Relaxed structures from a DFT study of the reaction C4H7O* → C3H7* + CO* at a full inhibitor layer of butanoic acid (bound by nPrCOOH → C4H7O* + O* + ½ H2; 4.0 per nm²) on bare W(110)

They can include metastable forms and reference structures, such as a clean host or a free molecule. Learned potentials proposed many of the starting structures, and made any amorphous part.

A slab (C24H42O12W84), relaxed in r2SCAN+rVV10 with the first 42 atoms held:
162
Lattice="12.9382 0 0 -5.9863 11.47 0 0 0 27.5" pbc="T T F"
W 3.862 0.273 6
W 11.586 0.819 6
W 6.373 1.365 6
W 1.159 1.912 6
W 8.883 2.458 6
W 3.669 3.004 6
W -1.545 3.55 6
W 6.179 4.096 6
W 0.965 4.643 6
W 8.69 5.189 6
W 3.476 5.735 6
W -1.738 6.281 6
W 5.986 6.827 6
W 0.772 7.374 6
W 8.497 7.92 6
W 3.283 8.466 6
W -1.931 9.012 6
W 5.793 9.558 6
W 0.579 10.104 6
W -4.635 10.651 6
W 3.09 11.197 6
W 0 0 8.235
W 7.724 0.546 8.235
W 2.51 1.092 8.235
W 10.235 1.639 8.235
W 5.021 2.185 8.235
W -0.193 2.731 8.235
W 7.531 3.277 8.235
W 2.317 3.823 8.235
W 10.042 4.37 8.235
W 4.828 4.916 8.235
W -0.386 5.462 8.235
W 7.338 6.008 8.235
W 2.124 6.554 8.235
W -3.09 7.101 8.235
W 4.635 7.647 8.235
W -0.579 8.193 8.235
W 7.145 8.739 8.235
W 1.931 9.285 8.235
W -3.283 9.832 8.235
W 4.441 10.378 8.235
W -0.772 10.924 8.235
W 1.151 1.889 10.448
W -1.538 3.544 10.443
W 3.865 0.262 10.502
W 11.58 0.814 10.495
W 6.354 1.361 10.499
W 8.877 2.455 10.487
W 3.673 3.001 10.466
W 6.196 4.106 10.458
W 0.974 4.627 10.474
W 8.695 5.18 10.459
W 3.517 5.737 10.474
W -1.737 6.266 10.484
W 5.995 6.836 10.484
W 0.789 7.384 10.471
W 8.486 7.896 10.482
W 3.24 8.478 10.469
W -1.952 9.021 10.479
W 5.787 9.549 10.482
W 0.564 10.083 10.52
W -4.659 10.644 10.462
W 3.054 11.182 10.485
W 10.194 1.619 12.563
W 2.315 3.76 12.577
W -0.369 5.497 12.614
W -3.099 7.107 12.613
W 0.074 0.065 12.698
W 7.608 0.469 12.741
W 2.537 1.064 12.675
W 5.123 2.235 12.671
W -0.261 2.722 12.703
W 7.603 3.353 12.656
W 10.086 4.312 12.71
W 4.809 4.923 12.68
W 7.215 6.011 12.718
W 2.129 6.446 12.716
W 4.557 7.725 12.68
W -0.6 8.076 12.733
W 7.109 8.801 12.745
W -3.378 9.712 12.656
W 4.49 10.36 12.714
W -0.855 10.889 12.714
W 1.922 9.262 12.856
O 4.222 0.878 13.859
O 6.778 1.95 13.908
O -1.161 4.113 13.917
O 3.154 5.047 13.886
O 3.025 7.829 13.927
O 6.118 10.198 13.971
O 9.421 0.401 14.08
O 1.465 2.535 14.142
O 9.359 5.687 14.14
C 8.314 4.704 14.227
C 0.616 6.856 14.248
C -2.183 8.518 14.209
O -2.045 9.942 14.217
C 0.81 1.283 14.285
C 5.632 6.782 14.254
O 6.944 7.352 14.297
C 2.813 10.601 14.318
O 0.636 8.3 14.362
H 0.806 5.141 15.476
H 4.192 5.989 15.619
C 0.459 6.174 15.589
C 5.203 6.396 15.647
C -2.431 8.073 15.628
C 0.674 0.944 15.74
H 9.324 2.578 15.672
H 7.154 3.759 15.731
C 8.088 4.327 15.664
H -2.592 6.995 15.658
H -4.492 8.68 15.691
C 2.702 10.369 15.793
H -5.681 11.388 15.822
H -0.596 6.105 15.88
H 5.856 5.609 16.04
H 2.557 9.299 15.958
H 0.606 10.807 15.971
H 11.684 1.836 16.063
H 7.624 0.738 16.183
H 1.679 0.972 16.184
H 10.17 4.037 16.159
H 7.962 5.25 16.247
H -1.506 8.279 16.186
H 4.555 8.36 16.219
C 9.223 3.496 16.263
C -3.598 8.787 16.313
H 3.65 10.659 16.267
H 0.088 2.928 16.35
H 2.287 6.964 16.401
H -3.381 9.857 16.375
C 1.543 11.145 16.428
C -0.251 1.898 16.499
H 6.253 8.06 16.53
C 5.259 7.607 16.584
C 1.245 6.846 16.713
H 0.852 7.854 16.872
H 8.809 7.16 17.643
C 8.959 3.152 17.721
C -3.864 8.22 17.7
H 8.002 2.634 17.832
H 1.606 5.048 17.873
C 1.498 10.952 17.937
C -0.294 1.568 17.985
C 1.154 6.036 17.999
C 4.941 7.223 18.022
H 9.736 2.5 18.123
H 3.965 6.739 18.097
H 12.249 0.562 18.153
H 8.251 8.741 18.193
H 1.4 9.894 18.194
H 8.923 4.052 18.34
H 0.111 5.886 18.292
H -2.982 8.306 18.34
H 6.64 0.014 18.379
H 0.707 1.608 18.422
H 5.685 6.523 18.412
H 2.412 11.323 18.407
H -0.922 2.272 18.532
H 4.932 8.098 18.675
H 1.663 6.534 18.826

A slab (C24H42O12W84), relaxed in r2SCAN+rVV10 with the first 42 atoms held:
162
Lattice="12.9382 0 0 -5.9863 11.47 0 0 0 27.5" pbc="T T F"
W 3.862 0.273 6
W 11.586 0.819 6
W 6.373 1.365 6
W 1.159 1.912 6
W 8.883 2.458 6
W 3.669 3.004 6
W -1.545 3.55 6
W 6.179 4.096 6
W 0.965 4.643 6
W 8.69 5.189 6
W 3.476 5.735 6
W -1.738 6.281 6
W 5.986 6.827 6
W 0.772 7.374 6
W 8.497 7.92 6
W 3.283 8.466 6
W -1.931 9.012 6
W 5.793 9.558 6
W 0.579 10.104 6
W -4.635 10.651 6
W 3.09 11.197 6
W 0 0 8.235
W 7.724 0.546 8.235
W 2.51 1.092 8.235
W 10.235 1.639 8.235
W 5.021 2.185 8.235
W -0.193 2.731 8.235
W 7.531 3.277 8.235
W 2.317 3.823 8.235
W 10.042 4.37 8.235
W 4.828 4.916 8.235
W -0.386 5.462 8.235
W 7.338 6.008 8.235
W 2.124 6.554 8.235
W -3.09 7.101 8.235
W 4.635 7.647 8.235
W -0.579 8.193 8.235
W 7.145 8.739 8.235
W 1.931 9.285 8.235
W -3.283 9.832 8.235
W 4.441 10.378 8.235
W -0.772 10.924 8.235
W 1.152 1.891 10.447
W -1.539 3.544 10.443
W 3.866 0.264 10.502
W 11.581 0.814 10.493
W 6.355 1.36 10.499
W 8.876 2.455 10.487
W 3.673 3.002 10.467
W 6.196 4.106 10.458
W 0.973 4.627 10.476
W 8.694 5.18 10.459
W 3.516 5.736 10.475
W -1.737 6.266 10.484
W 5.995 6.836 10.483
W 0.789 7.383 10.471
W 8.486 7.897 10.481
W 3.24 8.478 10.469
W -1.951 9.022 10.479
W 5.787 9.549 10.48
W 0.564 10.083 10.52
W -4.657 10.644 10.46
W 3.054 11.182 10.485
W 10.195 1.621 12.562
W 2.313 3.757 12.583
W -0.37 5.498 12.616
W -3.101 7.111 12.609
W 0.071 0.066 12.687
W 7.607 0.467 12.742
W 2.539 1.064 12.673
W 5.124 2.236 12.672
W -0.26 2.723 12.704
W 7.605 3.35 12.657
W 10.086 4.312 12.71
W 4.809 4.924 12.68
W 7.215 6.011 12.719
W 2.128 6.445 12.717
W 4.556 7.727 12.679
W -0.6 8.076 12.732
W 7.108 8.803 12.745
W -3.377 9.711 12.657
W 4.491 10.362 12.714
W -0.854 10.888 12.716
W 1.922 9.261 12.857
O 4.222 0.878 13.858
O 6.78 1.947 13.91
O -1.165 4.112 13.919
O 3.153 5.047 13.888
O 3.024 7.829 13.926
O 6.121 10.204 13.969
O 9.421 0.404 14.075
O 9.348 5.695 14.13
O 1.43 2.549 14.161
C 8.309 4.704 14.227
C 0.615 6.855 14.25
C -2.18 8.522 14.208
O -2.048 9.946 14.222
C 0.833 1.269 14.276
C 5.627 6.78 14.254
O 6.939 7.352 14.298
C 2.822 10.599 14.317
O 0.636 8.3 14.361
H 0.805 5.144 15.488
H 4.172 6.013 15.614
C 0.458 6.178 15.594
C 5.191 6.399 15.646
H -2.582 6.987 15.646
C -2.423 8.067 15.624
C 0.68 0.858 15.711
H 11.496 1.158 15.741
C 8.087 4.359 15.671
H -4.482 8.678 15.695
H -5.346 11.235 15.74
H 9.45 2.701 15.797
H 7.195 3.729 15.75
C 2.728 10.372 15.794
H -0.596 6.112 15.884
H 5.825 5.596 16.039
H 2.546 9.309 15.963
H 0.655 10.895 16.016
H 7.736 0.784 16.201
H 10.18 4.251 16.178
H 7.888 5.292 16.217
H -1.496 8.269 16.181
H 4.577 8.372 16.223
H 1.574 1.174 16.264
C 9.277 3.649 16.321
C -3.588 8.773 16.32
H 3.696 10.625 16.25
C -0.585 1.406 16.377
H -0.537 2.499 16.428
H 2.286 6.973 16.404
H -3.366 9.84 16.4
H 6.27 8.042 16.534
C 1.616 11.196 16.452
C 5.268 7.606 16.586
C 1.242 6.86 16.714
H 0.851 7.871 16.86
H 8.813 7.126 17.623
C -3.857 8.184 17.698
H 6.117 11.18 17.695
C 12.161 0.801 17.761
C 9.033 3.4 17.802
H 1.592 5.076 17.897
H 8.164 2.755 17.955
C 1.145 6.067 18.009
C 4.944 7.224 18.023
C 1.599 11.01 17.962
H 3.96 6.758 18.098
H 11.242 1.154 18.231
H 8.259 8.7 18.199
H 1.459 9.958 18.227
H 9.893 2.92 18.272
H 8.848 4.338 18.332
H 0.101 5.928 18.303
H -2.975 8.257 18.34
H 6.778 0.112 18.423
H 0.055 1.049 18.423
H 5.676 6.51 18.411
H 2.541 11.34 18.407
H 4.952 8.097 18.679
H 1.656 6.573 18.831
